Relaxed point defects in CaGa2O4 (Pnma)

Each is one defect in a periodic cell, named by the atoms that it adds and removes. Nearby atoms may have rearranged, and its site needn't be the most stable one. Unless it was free, the lattice is the bulk crystal's, which may come from another functional.

Mg in place of one Ga atom (Ca16Ga31MgO64, atomic moments summing to 0.9 μB), loosely relaxed in HSE06:
112
Lattice="-9.1143 -5.9678 0 9.1143 -5.9678 0 0 -5.9678 10.5643" pbc="T T T"
O 1.072 -9.697 0.225
O -8.043 -6.719 0.221
O 1.069 -6.707 0.241
O 1.065 -3.725 0.23
O 3.817 -9.692 0.766
O -5.302 -6.715 0.764
O 3.811 -6.708 0.764
O 3.806 -3.734 0.762
Ga -0.753 -9.702 1.096
Ga -0.744 -6.712 1.113
Ga 8.365 -6.696 1.093
Ga -0.749 -3.716 1.114
Ga -3.967 -8.209 1.182
Ga 5.152 -8.196 1.179
Ga -3.968 -5.218 1.184
Ga 5.15 -5.221 1.182
Ca 2.208 -11.189 1.623
Ca -6.898 -8.202 1.634
Ca 2.217 -8.201 1.637
Ca 2.217 -5.219 1.641
O -2.702 -9.694 1.688
O -2.695 -6.706 1.693
O 6.421 -6.712 1.692
O -2.691 -3.723 1.704
O -0.286 -11.184 2.234
O -0.245 -8.199 2.286
O -0.241 -5.207 2.29
O -0.257 -2.21 2.322
O -4.771 -8.216 2.999
O 4.356 -8.187 3
O -4.789 -5.217 2.997
O 4.332 -5.219 3.001
O 1.921 -9.62 3.537
O -7.203 -6.769 3.543
Ca -2.309 -11.159 3.647
Ca 6.771 -8.207 3.647
O 1.87 -6.697 3.587
O 1.873 -3.737 3.59
Ca -2.339 -8.188 3.651
Ca -2.343 -5.217 3.657
Mg 0.643 -11.131 4.01
Ga -8.458 -8.189 4.126
Ga 0.603 -8.217 4.102
Ga 0.598 -5.219 4.104
Ga -5.29 -9.701 4.179
Ga 3.8 -9.682 4.158
Ga -5.321 -6.719 4.162
Ga 3.823 -6.706 4.176
O -0.754 -9.652 4.536
O -0.739 -6.699 4.523
O -0.736 -3.704 4.527
O -0.673 -12.606 4.637
O 5.62 -9.697 5.049
O -3.476 -9.696 5.061
O -3.503 -6.706 5.051
O 5.667 -6.712 5.053
O -5.611 -11.195 5.518
O 3.447 -11.186 5.514
O -5.626 -8.218 5.518
O 3.496 -8.189 5.518
O 0.751 -8.214 6.047
O 0.752 -5.223 6.044
O 0.751 -14.185 6.068
O 0.642 -11.27 6.083
Ga -3.804 -11.194 6.396
Ga 5.289 -11.19 6.374
Ga -0.658 -9.671 6.438
Ga -3.82 -8.206 6.385
Ga 5.295 -8.204 6.384
Ga 8.535 -9.718 6.46
Ga -0.583 -6.713 6.454
Ga -0.641 -12.745 6.565
Ca 2.363 -12.71 6.927
Ca -6.761 -9.71 6.923
Ca 2.36 -9.682 6.915
Ca 2.346 -6.712 6.912
O -1.876 -14.192 7.005
O -1.886 -11.193 7.015
O -1.872 -8.201 6.99
O -1.861 -5.224 6.972
O -4.322 -12.688 7.576
O 4.79 -12.679 7.567
O -4.321 -9.697 7.575
O 4.785 -9.7 7.563
O 0.255 -9.73 8.238
O 0.245 -15.67 8.274
O 0.234 -12.7 8.309
O 0.245 -6.727 8.268
O 2.696 -14.174 8.873
O -6.42 -11.194 8.869
O 2.685 -11.194 8.861
Ca -2.221 -9.7 8.945
Ca 6.896 -9.702 8.929
O 2.691 -8.214 8.862
Ca -2.217 -6.714 8.921
Ca -2.239 -12.68 8.985
Ga -5.159 -12.683 9.392
Ga 3.967 -12.68 9.394
Ga -5.151 -9.695 9.393
Ga 3.963 -9.705 9.393
Ga 0.747 -14.187 9.479
Ga -8.375 -11.194 9.456
Ga 0.743 -11.194 9.474
Ga 0.749 -8.21 9.458
O -3.825 -14.179 9.806
O -3.821 -11.187 9.81
O 5.294 -11.189 9.801
O -3.813 -8.201 9.805
O -1.075 -14.179 10.335
O -1.071 -11.184 10.338
O 8.037 -11.194 10.286
O -1.067 -8.209 10.328

Mg in place of one Ga atom (Ca16Ga31MgO64, charge -1), relaxed in HSE06:
112
Lattice="-9.1143 -5.9678 0 9.1143 -5.9678 0 0 -5.9678 10.5643" pbc="T T T"
O 1.075 -9.696 0.225
O -8.038 -6.713 0.226
O 1.071 -6.712 0.237
O 1.07 -3.731 0.236
O 3.813 -9.696 0.761
O -5.302 -6.713 0.762
O 3.811 -6.711 0.758
O 3.811 -3.731 0.758
Ga -0.748 -9.712 1.101
Ga -0.748 -6.717 1.103
Ga 8.366 -6.696 1.101
Ga -0.748 -3.725 1.103
Ga -3.965 -8.209 1.181
Ga 5.15 -8.202 1.181
Ga -3.977 -5.221 1.183
Ga 5.15 -5.221 1.185
Ca -6.902 -8.207 1.643
Ca 2.213 -8.206 1.643
Ca 2.209 -5.219 1.639
Ca 2.185 -11.187 1.67
O -2.7 -9.696 1.687
O -2.696 -6.711 1.692
O 6.414 -6.712 1.687
O -2.695 -3.731 1.692
O -0.271 -11.188 2.247
O -0.245 -8.206 2.279
O -0.246 -5.221 2.283
O -0.245 -2.236 2.279
O -4.772 -8.218 2.995
O 4.343 -8.19 2.995
O -4.789 -5.221 2.996
O 4.318 -5.221 2.995
O 1.911 -9.634 3.548
O -7.202 -6.774 3.546
O 1.866 -6.702 3.584
Ca -2.346 -5.221 3.648
O 1.866 -3.74 3.585
Ca -2.286 -11.189 3.658
Ca -2.339 -8.206 3.654
Ca 6.774 -8.202 3.653
Mg 0.615 -11.189 4.119
Ga -8.518 -8.171 4.102
Ga 0.596 -8.236 4.102
Ga 0.592 -5.221 4.106
Ga -5.302 -9.7 4.179
Ga 3.794 -9.686 4.166
Ga -5.321 -6.725 4.167
Ga 3.812 -6.71 4.18
O -0.762 -12.73 4.538
O -0.761 -9.648 4.538
O -0.74 -6.705 4.519
O -0.739 -3.735 4.518
O 5.624 -9.696 5.046
O -3.49 -6.712 5.047
O -3.487 -9.702 5.052
O 5.627 -6.707 5.052
O -5.629 -11.189 5.52
O 3.476 -11.188 5.508
O -5.623 -8.211 5.52
O 3.491 -8.2 5.52
O 0.749 -5.221 6.049
O 0.755 -14.182 6.05
O 0.726 -11.189 6.133
O 0.755 -8.196 6.051
Ga -0.578 -12.665 6.45
Ga -3.807 -11.189 6.382
Ga 5.296 -11.188 6.373
Ga -3.808 -8.205 6.381
Ga 5.306 -8.204 6.381
Ga -0.578 -9.712 6.451
Ga 8.53 -9.691 6.454
Ga -0.584 -6.718 6.454
Ca 2.332 -12.676 6.912
Ca -6.766 -9.694 6.916
Ca 2.332 -9.702 6.914
Ca 2.348 -6.716 6.915
O -1.866 -14.179 6.986
O -1.88 -11.19 6.992
O -1.865 -8.199 6.986
O -1.865 -5.221 6.971
O -4.318 -12.682 7.572
O 4.796 -12.678 7.567
O -4.317 -9.695 7.572
O 4.795 -9.699 7.568
O 0.246 -15.664 8.274
O 0.228 -12.694 8.298
O 0.228 -9.684 8.299
O 0.247 -6.713 8.274
O 2.696 -14.172 8.871
Ca -2.208 -12.683 8.922
O -6.418 -11.189 8.865
O 2.692 -11.189 8.87
Ca -2.207 -9.695 8.922
Ca 6.903 -9.698 8.92
O 2.696 -8.206 8.87
Ca -2.21 -6.711 8.92
Ga -5.148 -12.68 9.388
Ga 3.966 -12.679 9.384
Ga -5.148 -9.697 9.388
Ga 3.965 -9.697 9.385
Ga 0.743 -14.176 9.467
Ga -8.369 -11.189 9.46
Ga 0.74 -11.189 9.46
Ga 0.743 -8.201 9.468
O -3.814 -14.173 9.804
O -3.815 -11.189 9.805
O 5.297 -11.188 9.802
O -3.814 -8.205 9.804
O -1.078 -14.178 10.333
O -1.077 -11.189 10.333
O 8.036 -11.188 10.291
O -1.078 -8.199 10.333
